Relaxed structures: Ca5ZnPb3

Films of Ca5ZnPb3 were cut with (10-10) or (11-20) faces. Each has the bulk's composition, and bare surfaces. The in-plane lattice was held at the bulk's, and all atoms relaxed.

Ca5ZnPb3 (P63/mcm), relaxed in PBEsol:
{"group": "P6_3/mcm", "cell": {"a": 9.409, "c": 6.755}, "sites": [["Ca", "4d", "1/3", "2/3", 0], ["Ca", "6g", 0, 0.2726, 0.25], ["Pb", "6g", 0, 0.3839, 0.75], ["Zn", "2b", 0, 0, 0]]}

The (10-10) surface of Ca5ZnPb3 (P63/mcm), 8.1 Å film, relaxed in r2SCAN:
18
Lattice="9.4785 0 0 0 6.8697 0 0 0 19.2694" pbc="T T F"
Pb 6.739 1.717 6.505
Pb 2.74 5.152 6.505
Ca 0 0 7.083
Ca 0 3.435 7.083
Ca 3.619 1.717 7.164
Ca 5.859 5.152 7.164
Zn 4.739 0 9.635
Pb 1.293 1.717 9.635
Ca 7.327 1.717 9.635
Zn 4.739 3.435 9.635
Ca 2.152 5.152 9.635
Pb 8.186 5.152 9.635
Ca 3.619 1.717 12.105
Ca 5.859 5.152 12.105
Ca 0 0 12.186
Ca 0 3.435 12.186
Pb 6.739 1.717 12.764
Pb 2.74 5.152 12.764

The (10-10) surface of Ca5ZnPb3 (P63/mcm), 8.1 Å film, relaxed in PBEsol:
18
Lattice="9.4088 0 0 0 6.7546 0 0 0 19.2694" pbc="T T F"
Pb 6.663 1.689 6.551
Pb 2.746 5.066 6.551
Ca 0 0 7.08
Ca 0 3.377 7.08
Ca 3.563 1.689 7.181
Ca 5.846 5.066 7.181
Zn 4.704 0 9.635
Pb 1.29 1.689 9.635
Ca 7.299 1.689 9.635
Zn 4.704 3.377 9.635
Ca 2.11 5.066 9.635
Pb 8.119 5.066 9.635
Ca 3.563 1.689 12.088
Ca 5.846 5.066 12.088
Ca 0 0 12.19
Ca 0 3.377 12.19
Pb 6.663 1.689 12.718
Pb 2.746 5.066 12.718

The (11-20) surface of Ca5ZnPb3 (P63/mcm), 9.4 Å film, relaxed in r2SCAN:
36
Lattice="6.8697 0 0 0 16.4173 0 0 0 21.9943" pbc="T T F"
Ca 1.717 0 6.503
Pb 5.152 5.608 6.858
Pb 5.152 10.809 6.858
Ca 1.717 6.093 7.381
Ca 1.717 10.324 7.381
Pb 5.152 0 7.761
Zn 3.902 8.209 7.81
Zn 6.403 8.209 7.81
Ca 3.507 2.793 8.687
Ca 6.798 2.793 8.687
Ca 3.507 13.625 8.687
Ca 6.798 13.625 8.687
Pb 1.717 0 9.522
Ca 5.152 6.129 9.964
Ca 5.152 10.288 9.964
Pb 1.717 4.893 10.453
Pb 1.717 11.524 10.453
Ca 1.717 8.209 10.738
Ca 5.152 0 11.256
Pb 5.152 3.316 11.541
Pb 5.152 13.101 11.541
Ca 1.717 2.08 12.031
Ca 1.717 14.338 12.031
Pb 5.152 8.209 12.473
Ca 0.072 5.416 13.308
Ca 3.363 5.416 13.308
Ca 0.072 11.001 13.308
Ca 3.363 11.001 13.308
Zn 0.467 0 14.184
Zn 2.968 0 14.184
Pb 1.717 8.209 14.233
Ca 5.152 2.115 14.613
Ca 5.152 14.302 14.613
Pb 1.717 2.6 15.136
Pb 1.717 13.817 15.136
Ca 5.152 8.209 15.491

The (11-20) surface of Ca5ZnPb3 (P63/mcm), 9.4 Å film, relaxed in PBEsol:
36
Lattice="6.7546 0 0 0 16.2966 0 0 0 21.9943" pbc="T T F"
Ca 1.689 0 6.514
Pb 5.066 5.57 6.908
Pb 5.066 10.727 6.908
Ca 1.689 6.038 7.403
Ca 1.689 10.259 7.403
Pb 5.066 0 7.819
Zn 3.816 8.148 7.889
Zn 6.316 8.148 7.889
Ca 3.439 2.788 8.674
Ca 6.693 2.788 8.674
Ca 3.439 13.509 8.674
Ca 6.693 13.509 8.674
Pb 1.689 0 9.511
Ca 5.066 6.084 9.995
Ca 5.066 10.212 9.995
Pb 1.689 4.862 10.466
Pb 1.689 11.435 10.466
Ca 1.689 8.148 10.715
Ca 5.066 0 11.28
Pb 5.066 3.286 11.528
Pb 5.066 13.01 11.528
Ca 1.689 2.064 12
Ca 1.689 14.233 12
Pb 5.066 8.148 12.483
Ca 0.062 5.36 13.321
Ca 3.315 5.36 13.321
Ca 0.062 10.936 13.321
Ca 3.315 10.936 13.321
Zn 0.438 0 14.106
Zn 2.939 0 14.106
Pb 1.689 8.148 14.175
Ca 5.066 2.11 14.591
Ca 5.066 14.186 14.591
Pb 1.689 2.579 15.086
Pb 1.689 13.718 15.086
Ca 5.066 8.148 15.48
